Relaxed structures from a DFT study of the Si vacancy at the Si core of the Frank partial of vacancy type in SiC (P63mc)

They can include metastable forms and reference structures, such as a clean host or a free molecule. Learned potentials proposed many of the starting structures, and made any amorphous part.

The defect in the perfect supercell (C384Si383, net moment 2 μB), relaxed in r2SCAN:
767
Lattice="15.992 -20.1532 0 15.992 20.1532 0 0 0 12.3107" pbc="T T T"
C 16.01 -18.234 0.014
Si 15.993 -15.102 0.001
C 10.662 -13.226 0.003
C 15.992 -13.215 0.001
Si 14.214 -12.589 0.002
Si 19.546 -12.588 -0.001
C 8.883 -10.701 0
C 14.214 -10.695 0.001
C 19.547 -10.695 0
Si 10.659 -10.076 0.001
Si 15.991 -10.071 0.001
Si 21.324 -10.074 0
C 10.657 -8.187 -0.001
C 15.991 -8.183 0
C 21.325 -8.185 0.001
Si 12.434 -7.555 0
Si 17.769 -7.553 0.001
Si 23.103 -7.556 0.001
C 12.431 -5.66 -0.001
C 17.768 -5.659 0.001
C 23.105 -5.661 0.002
Si 15.99 -5.037 0
Si 21.327 -5.038 0.002
Si 26.663 -5.04 0.004
C 5.277 -3.155 0.01
C 26.671 -3.151 0.008
C 15.99 -3.149 0
C 21.33 -3.149 0.002
Si 3.48 -2.526 0.008
Si 19.55 -2.519 0.001
Si 24.893 -2.519 0.004
C 19.551 -0.625 0.001
C 24.895 -0.625 0.006
Si 15.99 -0.003 -0.001
Si 21.33 -0.003 0.003
Si 26.676 -0.001 0.011
C 15.99 1.885 0
C 21.327 1.885 0.003
C 26.664 1.888 0.008
Si 17.768 2.515 0.001
Si 23.105 2.517 0.004
Si 28.441 2.521 0.01
C 12.434 4.41 -0.001
C 17.768 4.409 0.001
C 23.102 4.411 0.003
C 28.434 4.416 0.006
Si 15.99 5.031 0
Si 21.324 5.033 0.002
Si 26.657 5.038 0.004
C 10.659 6.923 -0.001
C 15.991 6.919 -0.001
C 21.324 6.921 0.001
Si 19.546 7.549 0
Si 8.883 7.556 -0.001
Si 14.214 7.55 -0.001
Si 24.877 7.557 0.002
C 14.214 9.444 0
C 8.885 9.451 0
Si 10.662 10.074 0
Si 15.992 10.063 -0.001
Si 21.321 10.07 -0.001
C 15.993 11.949 -0.001
C 10.665 11.963 0.001
Si 12.442 12.592 0.002
C 12.447 14.487 0.003
Si 16.009 15.087 0.015
C 30.326 -0.622 0.062
Si 0.168 0.039 0.055
Si 14.298 17.634 0.062
C 16.107 16.99 0.173
Si 2.508 0.036 1.43
Si 15.109 -17.614 1.547
C 15.106 -15.723 1.542
Si 13.328 -15.108 1.544
Si 18.656 -15.102 1.537
C 13.326 -13.22 1.542
C 18.657 -13.216 1.539
Si 11.549 -12.592 1.541
Si 16.88 -12.587 1.541
C 11.548 -10.698 1.54
C 16.88 -10.693 1.54
C 22.212 -10.699 1.539
Si 13.325 -10.073 1.54
Si 18.658 -10.072 1.54
C 7.991 -8.188 1.538
C 13.324 -8.184 1.539
C 18.658 -8.184 1.54
C 23.991 -8.188 1.54
Si 9.767 -7.556 1.538
Si 15.101 -7.554 1.539
Si 20.436 -7.554 1.54
Si 25.769 -7.558 1.54
C 9.762 -5.661 1.537
C 15.1 -5.66 1.539
C 20.437 -5.66 1.54
C 25.772 -5.663 1.542
Si 7.982 -5.038 1.535
Si 13.321 -5.037 1.538
Si 18.659 -5.037 1.54
Si 23.995 -5.038 1.542
C 29.334 -3.157 1.544
C 7.971 -3.149 1.533
C 13.319 -3.149 1.537
C 18.66 -3.149 1.54
C 24 -3.15 1.542
Si 6.185 -2.521 1.531
Si 11.539 -2.519 1.536
Si 16.881 -2.519 1.539
Si 22.221 -2.519 1.541
Si 27.563 -2.519 1.544
C 6.194 -0.627 1.527
C 11.541 -0.625 1.535
C 16.881 -0.625 1.538
C 22.221 -0.625 1.541
C 27.572 -0.623 1.544
Si 7.976 -0.003 1.532
Si 13.32 -0.003 1.537
Si 18.66 -0.003 1.54
Si 24 -0.002 1.543
C 2.639 1.917 1.529
C 7.983 1.886 1.534
C 13.321 1.885 1.537
C 18.659 1.885 1.54
C 23.995 1.886 1.543
C 29.331 1.894 1.548
Si 4.425 2.519 1.532
Si 9.763 2.516 1.536
Si 15.1 2.515 1.538
Si 20.437 2.515 1.541
Si 25.772 2.519 1.545
C 4.436 4.417 1.535
C 9.767 4.411 1.537
C 15.101 4.409 1.539
C 20.436 4.409 1.541
C 25.769 4.414 1.543
Si 7.99 5.035 1.536
Si 13.323 5.033 1.538
Si 18.657 5.031 1.54
Si 23.991 5.035 1.542
C 7.994 6.925 1.538
C 13.325 6.921 1.538
C 18.657 6.919 1.539
C 23.989 6.924 1.54
Si 16.88 7.548 1.539
Si 6.218 7.559 1.538
Si 11.548 7.553 1.538
Si 22.211 7.553 1.54
C 11.549 9.447 1.539
C 16.88 9.441 1.538
C 22.21 9.448 1.538
Si 7.997 10.076 1.539
Si 13.326 10.068 1.539
Si 18.657 10.063 1.538
Si 23.986 10.075 1.539
C 18.656 11.948 1.537
C 13.327 11.955 1.54
Si 15.104 12.576 1.538
Si 20.428 12.587 1.536
C 15.106 14.465 1.537
C 20.42 14.485 1.533
Si 13.336 15.106 1.541
Si 18.634 15.086 1.532
C 18.447 16.989 1.526
C 16.885 17.183 1.532
Si 29.356 0.005 1.553
C 16.101 17.003 2.896
C 5.265 -3.147 3.049
Si 3.458 -2.52 3.038
C 3.44 -0.623 3.006
Si 5.266 -0.003 3.038
Si 14.278 17.634 3.035
Si 15.988 -20.102 3.115
C 15.984 -18.219 3.096
Si 17.762 -17.612 3.077
C 17.767 -15.722 3.078
Si 15.99 -15.103 3.084
C 10.661 -13.225 3.08
C 15.991 -13.216 3.081
C 21.321 -13.224 3.076
Si 14.214 -12.589 3.081
Si 19.545 -12.589 3.078
C 8.883 -10.701 3.078
C 14.214 -10.695 3.079
C 19.546 -10.695 3.079
Si 10.659 -10.075 3.078
Si 15.991 -10.071 3.079
Si 21.324 -10.074 3.078
C 10.657 -8.186 3.077
C 15.991 -8.183 3.078
C 21.325 -8.185 3.079
Si 7.1 -7.557 3.075
Si 12.434 -7.554 3.077
Si 17.769 -7.553 3.079
Si 23.103 -7.556 3.079
C 7.091 -5.66 3.073
C 12.431 -5.66 3.076
C 17.769 -5.659 3.079
C 23.105 -5.661 3.08
Si 5.309 -5.039 3.069
Si 10.652 -5.037 3.075
Si 15.99 -5.037 3.078
Si 21.328 -5.037 3.08
Si 26.663 -5.039 3.08
C 26.67 -3.15 3.08
C 10.647 -3.149 3.073
C 15.99 -3.149 3.078
C 21.33 -3.149 3.08
Si 8.865 -2.52 3.07
Si 14.21 -2.519 3.076
Si 19.551 -2.519 3.079
Si 24.892 -2.519 3.081
C 8.868 -0.626 3.069
C 14.211 -0.625 3.076
C 19.551 -0.625 3.079
C 24.892 -0.625 3.081
C 30.222 -0.625 3.089
Si 10.649 -0.003 3.073
Si 15.991 -0.003 3.077
Si 21.33 -0.003 3.08
Si 26.672 -0.001 3.082
C 5.307 1.885 3.067
C 10.652 1.885 3.074
C 15.99 1.885 3.078
C 21.327 1.885 3.08
C 26.662 1.888 3.083
Si 7.091 2.514 3.071
Si 12.431 2.516 3.076
Si 17.769 2.515 3.079
Si 23.105 2.516 3.082
Si 28.438 2.523 3.085
C 7.099 4.411 3.075
C 12.434 4.41 3.077
C 17.768 4.409 3.079
C 23.102 4.411 3.081
C 28.434 4.418 3.083
Si 5.325 5.04 3.075
Si 10.656 5.034 3.076
Si 15.99 5.032 3.078
Si 21.325 5.033 3.08
Si 26.656 5.039 3.082
C 10.659 6.923 3.077
C 15.991 6.919 3.078
C 21.324 6.921 3.079
Si 19.546 7.55 3.078
Si 8.883 7.556 3.077
Si 14.214 7.551 3.078
Si 24.876 7.557 3.079
C 14.214 9.444 3.078
C 19.546 9.443 3.078
C 8.885 9.451 3.078
Si 10.662 10.074 3.078
Si 15.992 10.064 3.078
Si 21.321 10.07 3.077
C 15.993 11.95 3.077
C 10.664 11.963 3.079
C 21.318 11.96 3.075
Si 12.442 12.592 3.079
Si 17.77 12.575 3.077
C 12.446 14.487 3.079
C 17.771 14.464 3.076
Si 16.007 15.094 3.057
Si 15.099 -17.615 4.633
C 15.101 -15.723 4.627
Si 13.326 -15.107 4.623
Si 18.656 -15.106 4.616
C 13.325 -13.22 4.62
C 18.657 -13.219 4.618
Si 11.548 -12.592 4.619
Si 16.88 -12.588 4.619
C 11.548 -10.698 4.617
C 16.88 -10.694 4.618
C 22.212 -10.699 4.617
Si 13.325 -10.073 4.618
Si 18.658 -10.072 4.617
C 7.991 -8.189 4.614
C 13.324 -8.185 4.617
C 18.658 -8.184 4.617
C 23.992 -8.187 4.618
Si 9.767 -7.556 4.615
Si 15.101 -7.554 4.617
Si 20.436 -7.554 4.618
Si 25.77 -7.557 4.618
C 9.761 -5.66 4.613
C 15.099 -5.66 4.616
C 20.438 -5.66 4.619
C 25.774 -5.662 4.619
Si 7.981 -5.038 4.61
Si 13.321 -5.037 4.615
Si 18.659 -5.037 4.618
Si 23.997 -5.038 4.619
C 2.657 -3.159 4.609
C 7.966 -3.148 4.603
C 13.319 -3.149 4.614
C 18.66 -3.149 4.618
C 24.001 -3.149 4.62
C 29.369 -3.15 4.595
Si 6.177 -2.52 4.594
Si 11.539 -2.519 4.612
Si 16.881 -2.519 4.617
Si 22.222 -2.519 4.62
Si 27.574 -2.519 4.609
C 0.88 -0.627 4.628
C 6.174 -0.625 4.585
C 11.54 -0.625 4.611
C 16.881 -0.625 4.617
C 22.221 -0.625 4.619
C 27.556 -0.625 4.623
Si 2.642 0.004 4.594
Si 7.967 -0.004 4.599
Si 13.32 -0.003 4.614
Si 18.661 -0.003 4.618
Si 24 -0.002 4.621
Si 29.331 0 4.629
C 2.655 1.894 4.609
C 7.981 1.885 4.609
C 13.321 1.885 4.614
C 18.659 1.885 4.618
C 23.995 1.886 4.621
C 29.323 1.89 4.625
Si 4.431 2.521 4.61
Si 9.762 2.515 4.612
Si 15.1 2.515 4.616
Si 20.437 2.515 4.619
Si 25.772 2.517 4.622
C 4.438 4.417 4.614
C 9.767 4.411 4.614
C 15.101 4.409 4.616
C 20.436 4.409 4.619
C 25.769 4.413 4.621
Si 7.99 5.036 4.613
Si 13.323 5.033 4.616
Si 18.657 5.032 4.618
Si 23.991 5.035 4.62
C 7.994 6.926 4.615
C 13.325 6.922 4.616
C 18.657 6.919 4.617
C 23.989 6.924 4.618
Si 16.88 7.55 4.617
Si 6.218 7.559 4.615
Si 11.549 7.555 4.616
Si 22.212 7.553 4.617
C 11.55 9.45 4.617
C 16.881 9.444 4.617
C 22.21 9.448 4.616
Si 7.997 10.077 4.617
Si 13.328 10.072 4.617
Si 18.658 10.066 4.617
Si 23.986 10.075 4.616
C 13.331 11.962 4.617
C 18.657 11.953 4.617
Si 15.108 12.59 4.613
Si 20.432 12.589 4.614
C 15.115 14.49 4.608
C 20.428 14.484 4.612
Si 13.342 15.114 4.612
Si 18.653 15.104 4.611
Si 16.893 17.633 4.553
C 5.317 -3.153 6.146
C 10.645 -3.149 6.149
Si 3.542 -2.52 6.142
Si 8.864 -2.52 6.145
C 3.541 -0.624 6.132
C 8.864 -0.625 6.141
Si 5.314 -0.001 6.14
Si 10.647 -0.003 6.147
C 5.322 1.889 6.147
Si 7.099 2.518 6.15
Si 15.998 15.112 6.148
C 16.001 17.001 6.122
C 15.992 -18.262 6.162
Si 17.766 -17.629 6.153
C 17.767 -15.733 6.154
Si 15.992 -15.106 6.161
C 10.662 -13.226 6.158
C 15.993 -13.218 6.159
C 21.322 -13.224 6.154
Si 14.215 -12.591 6.158
Si 19.546 -12.59 6.155
C 8.883 -10.702 6.155
C 14.214 -10.696 6.157
C 19.547 -10.695 6.156
Si 10.659 -10.076 6.156
Si 15.991 -10.072 6.157
Si 21.324 -10.074 6.156
C 10.657 -8.187 6.154
C 15.991 -8.184 6.156
C 21.326 -8.185 6.156
Si 7.104 -7.559 6.153
Si 12.434 -7.555 6.155
Si 17.769 -7.553 6.156
Si 23.104 -7.555 6.157
C 7.1 -5.664 6.152
C 12.431 -5.66 6.154
C 17.768 -5.659 6.156
C 23.107 -5.66 6.159
Si 5.324 -5.042 6.15
Si 10.652 -5.038 6.152
Si 15.989 -5.037 6.155
Si 21.329 -5.037 6.158
Si 26.667 -5.038 6.157
C 15.989 -3.149 6.155
C 21.332 -3.149 6.159
C 26.681 -3.149 6.155
Si 14.209 -2.519 6.154
Si 19.552 -2.519 6.157
Si 24.897 -2.519 6.157
C 14.21 -0.625 6.153
C 19.552 -0.626 6.157
C 24.89 -0.626 6.161
C 30.211 -0.625 6.168
Si 15.99 -0.003 6.155
Si 21.332 -0.003 6.159
Si 26.666 -0.003 6.164
C 10.652 1.886 6.15
C 15.99 1.885 6.155
C 21.328 1.885 6.159
C 26.66 1.886 6.163
Si 12.431 2.516 6.153
Si 17.768 2.515 6.156
Si 23.106 2.515 6.16
Si 28.435 2.519 6.165
C 7.103 4.414 6.152
C 12.434 4.41 6.154
C 17.768 4.409 6.156
C 23.103 4.41 6.159
C 28.432 4.415 6.162
Si 5.328 5.04 6.152
Si 10.657 5.035 6.153
Si 15.99 5.032 6.155
Si 21.325 5.033 6.157
Si 26.656 5.037 6.161
C 10.66 6.924 6.154
C 15.991 6.92 6.155
C 21.324 6.921 6.156
Si 8.883 7.557 6.154
Si 14.214 7.553 6.155
Si 19.546 7.55 6.156
Si 24.877 7.556 6.157
C 14.215 9.448 6.156
C 19.546 9.444 6.155
C 8.886 9.453 6.155
Si 10.663 10.076 6.155
Si 15.992 10.07 6.155
Si 21.322 10.071 6.155
C 10.667 11.966 6.156
C 15.993 11.96 6.154
C 21.321 11.96 6.153
Si 12.445 12.597 6.155
Si 17.77 12.588 6.154
C 12.452 14.493 6.155
C 17.771 14.483 6.152
Si 14.231 17.633 6.152
Si 15.989 20.153 6.164
Si 15.109 -17.633 7.703
C 15.106 -15.737 7.7
Si 13.329 -15.114 7.7
Si 18.657 -15.11 7.692
C 13.327 -13.225 7.697
C 18.658 -13.221 7.694
Si 11.55 -12.595 7.697
Si 16.881 -12.589 7.696
C 11.548 -10.699 7.695
C 16.881 -10.695 7.696
C 22.213 -10.698 7.694
Si 13.325 -10.074 7.695
Si 18.658 -10.072 7.695
C 7.993 -8.19 7.692
C 13.323 -8.185 7.694
C 18.658 -8.184 7.695
C 23.993 -8.186 7.695
Si 9.769 -7.557 7.693
Si 15.101 -7.554 7.694
Si 20.436 -7.554 7.695
Si 25.772 -7.555 7.696
C 9.766 -5.663 7.692
C 15.099 -5.66 7.694
C 20.437 -5.66 7.696
C 25.778 -5.659 7.698
Si 7.988 -5.04 7.69
Si 13.32 -5.037 7.693
Si 18.659 -5.037 7.695
Si 24 -5.037 7.698
C 2.663 -3.155 7.686
C 7.984 -3.152 7.688
C 13.317 -3.149 7.692
C 18.66 -3.149 7.695
C 24.008 -3.149 7.7
C 29.34 -3.149 7.701
Si 6.208 -2.521 7.685
Si 11.536 -2.52 7.69
Si 16.88 -2.519 7.694
Si 22.225 -2.519 7.698
Si 27.563 -2.519 7.701
C 0.889 -0.626 7.698
C 6.209 -0.626 7.679
C 11.538 -0.625 7.688
C 16.881 -0.625 7.694
C 22.224 -0.626 7.699
C 27.556 -0.625 7.705
Si 2.662 0 7.679
Si 7.985 -0.002 7.684
Si 13.319 -0.003 7.691
Si 18.66 -0.003 7.695
Si 24.004 -0.003 7.703
Si 29.329 -0.001 7.709
C 2.663 1.89 7.688
C 7.988 1.887 7.688
C 13.32 1.885 7.692
C 18.659 1.885 7.695
C 23.997 1.885 7.701
C 29.326 1.888 7.704
Si 4.439 2.521 7.688
Si 9.766 2.517 7.69
Si 15.1 2.515 7.693
Si 20.437 2.515 7.697
Si 25.774 2.516 7.703
C 4.44 4.417 7.691
C 9.769 4.412 7.692
C 15.1 4.409 7.694
C 20.435 4.41 7.696
C 25.769 4.411 7.7
Si 7.993 5.038 7.691
Si 13.323 5.034 7.693
Si 18.657 5.032 7.695
Si 23.991 5.035 7.698
C 7.995 6.927 7.693
C 13.325 6.922 7.693
C 18.657 6.92 7.694
C 23.989 6.924 7.696
Si 6.219 7.56 7.693
Si 11.549 7.555 7.693
Si 16.88 7.551 7.694
Si 22.212 7.553 7.695
C 16.88 9.446 7.693
C 22.211 9.448 7.693
C 11.551 9.451 7.694
Si 7.998 10.078 7.694
Si 13.328 10.074 7.694
Si 18.658 10.068 7.693
Si 23.987 10.074 7.694
C 13.331 11.965 7.695
C 18.658 11.957 7.692
Si 15.108 12.594 7.694
Si 20.433 12.59 7.692
C 15.114 14.492 7.693
C 20.432 14.485 7.69
Si 13.339 15.116 7.697
Si 18.657 15.109 7.689
Si 16.885 17.633 7.692
C 15.999 -18.266 9.242
Si 17.772 -17.629 9.229
C 17.77 -15.733 9.231
Si 15.994 -15.11 9.236
C 10.663 -13.227 9.236
C 15.993 -13.221 9.235
C 21.322 -13.223 9.231
Si 14.215 -12.592 9.235
Si 19.547 -12.589 9.231
C 8.883 -10.702 9.233
C 14.214 -10.697 9.234
C 19.547 -10.695 9.233
Si 10.66 -10.076 9.233
Si 15.991 -10.072 9.234
Si 21.325 -10.073 9.233
C 10.658 -8.187 9.232
C 15.991 -8.184 9.233
C 21.326 -8.185 9.234
Si 7.104 -7.56 9.231
Si 12.434 -7.555 9.233
Si 17.768 -7.553 9.233
Si 23.104 -7.555 9.234
C 7.102 -5.666 9.229
C 12.431 -5.661 9.232
C 17.768 -5.659 9.234
C 23.107 -5.661 9.235
Si 5.326 -5.044 9.228
Si 10.653 -5.039 9.231
Si 15.989 -5.037 9.233
Si 21.328 -5.038 9.235
Si 26.669 -5.037 9.24
C 5.321 -3.154 9.226
C 10.647 -3.15 9.231
C 15.989 -3.149 9.232
C 21.332 -3.149 9.235
C 26.684 -3.147 9.249
Si 3.548 -2.523 9.224
Si 8.867 -2.52 9.23
Si 14.209 -2.519 9.231
Si 19.552 -2.519 9.234
Si 24.9 -2.519 9.243
C 3.555 -0.626 9.211
C 8.872 -0.626 9.227
C 14.21 -0.625 9.23
C 19.552 -0.626 9.234
C 24.9 -0.625 9.245
C 30.224 -0.626 9.248
Si 0.01 -0.004 9.243
Si 5.326 -0.001 9.22
Si 10.651 -0.003 9.229
Si 15.99 -0.003 9.232
Si 21.331 -0.003 9.236
C 5.326 1.889 9.226
C 10.653 1.886 9.23
C 15.989 1.885 9.232
C 21.328 1.885 9.236
C 26.666 1.886 9.244
Si 7.102 2.519 9.228
Si 12.432 2.516 9.231
Si 17.768 2.515 9.234
Si 23.105 2.516 9.238
Si 28.442 2.515 9.246
C 7.105 4.414 9.23
C 12.434 4.411 9.232
C 17.768 4.409 9.234
C 23.102 4.411 9.237
C 28.435 4.412 9.241
Si 5.329 5.041 9.229
Si 10.658 5.035 9.231
Si 15.99 5.032 9.233
Si 21.325 5.033 9.235
Si 26.657 5.036 9.238
C 10.66 6.924 9.232
C 15.991 6.92 9.232
C 21.324 6.921 9.234
Si 8.884 7.557 9.232
Si 14.214 7.553 9.232
Si 19.546 7.55 9.232
Si 24.877 7.556 9.235
C 14.215 9.448 9.233
C 19.546 9.444 9.231
C 8.886 9.453 9.233
Si 10.664 10.076 9.233
Si 15.992 10.07 9.232
Si 21.322 10.07 9.232
C 10.667 11.966 9.235
C 15.994 11.959 9.232
C 21.321 11.959 9.23
Si 12.445 12.597 9.236
Si 17.77 12.587 9.23
C 12.453 14.495 9.241
C 17.772 14.481 9.228
Si 16 15.11 9.238
Si 14.237 17.633 9.25
Si 26.682 -0.003 9.251
C 16.005 16.998 9.264
Si 2.674 -0.001 10.747
Si 15.114 -17.63 10.782
C 15.108 -15.733 10.775
Si 13.33 -15.112 10.777
Si 18.659 -15.102 10.766
C 13.328 -13.223 10.775
C 18.659 -13.216 10.769
Si 11.55 -12.594 10.774
Si 16.881 -12.588 10.773
C 11.549 -10.699 10.773
C 16.881 -10.694 10.773
C 22.212 -10.698 10.772
Si 13.325 -10.073 10.773
Si 18.658 -10.072 10.772
C 7.992 -8.19 10.771
C 13.324 -8.185 10.772
C 18.658 -8.184 10.772
C 23.992 -8.187 10.773
Si 9.768 -7.557 10.771
Si 15.101 -7.554 10.772
Si 20.436 -7.554 10.773
Si 25.77 -7.557 10.774
C 9.764 -5.662 10.77
C 15.1 -5.66 10.772
C 20.437 -5.66 10.773
C 25.774 -5.662 10.775
Si 7.984 -5.04 10.77
Si 13.321 -5.037 10.771
Si 18.659 -5.037 10.773
Si 23.997 -5.038 10.775
C 2.666 -3.166 10.76
C 7.972 -3.151 10.773
C 13.319 -3.149 10.771
C 18.66 -3.149 10.773
C 24.001 -3.15 10.777
C 29.378 -3.146 10.81
Si 6.188 -2.521 10.774
Si 11.539 -2.519 10.77
Si 16.88 -2.519 10.771
Si 22.222 -2.519 10.775
Si 27.584 -2.519 10.795
C 0.911 -0.634 10.767
C 6.203 -0.626 10.765
C 11.541 -0.625 10.768
C 16.881 -0.625 10.771
C 22.222 -0.625 10.775
C 27.59 -0.624 10.798
Si 7.982 -0.003 10.767
Si 13.32 -0.003 10.77
Si 18.66 -0.003 10.773
Si 24.002 -0.002 10.779
Si 29.382 -0.002 10.808
C 2.665 1.893 10.766
C 7.986 1.886 10.768
C 13.321 1.885 10.77
C 18.659 1.885 10.773
C 23.996 1.886 10.777
C 29.337 1.886 10.788
Si 4.438 2.523 10.764
Si 9.765 2.517 10.769
Si 15.1 2.515 10.771
Si 20.437 2.515 10.774
Si 25.773 2.518 10.78
C 4.441 4.418 10.768
C 9.768 4.412 10.77
C 15.101 4.409 10.771
C 20.435 4.409 10.774
C 25.769 4.413 10.777
Si 7.992 5.037 10.77
Si 13.323 5.033 10.771
Si 18.657 5.032 10.773
Si 23.991 5.035 10.775
C 7.994 6.926 10.771
C 13.325 6.922 10.771
C 18.657 6.919 10.771
C 23.989 6.924 10.774
Si 16.88 7.549 10.771
Si 6.218 7.56 10.771
Si 11.549 7.554 10.771
Si 22.212 7.553 10.773
C 11.55 9.45 10.772
C 16.88 9.443 10.77
C 22.21 9.448 10.771
Si 7.998 10.077 10.772
Si 13.328 10.072 10.772
Si 18.658 10.065 10.769
Si 23.986 10.074 10.772
C 13.331 11.961 10.774
C 18.658 11.951 10.767
Si 15.109 12.589 10.774
Si 20.433 12.587 10.768
C 15.116 14.487 10.778
C 20.432 14.481 10.766
Si 13.346 15.116 10.784
Si 18.657 15.099 10.766
Si 16.904 17.627 10.828
Si 17.772 -17.599 12.301
C 17.772 -15.713 12.304
C 21.321 -13.223 12.309
Si 7.101 -7.559 12.309
C 7.094 -5.663 12.308
Si 5.314 -5.043 12.308
Si 10.652 -5.038 12.309
C 10.648 -3.15 12.308
Si 8.867 -2.52 12.308
Si 14.21 -2.519 12.309
C 3.53 -0.634 12.29
C 8.87 -0.625 12.306
C 14.211 -0.625 12.309
Si 5.306 -0.005 12.304
Si 10.65 -0.003 12.307
C 5.316 1.886 12.306
C 10.653 1.886 12.308
Si 7.096 2.517 12.306
Si 12.432 2.516 12.309
C 7.102 4.413 12.308
Si 5.327 5.041 12.308
Si 10.657 5.035 12.309
C 19.546 9.443 12.309
C 21.319 11.959 12.309
Si 17.771 12.573 12.306
C 17.773 14.459 12.301
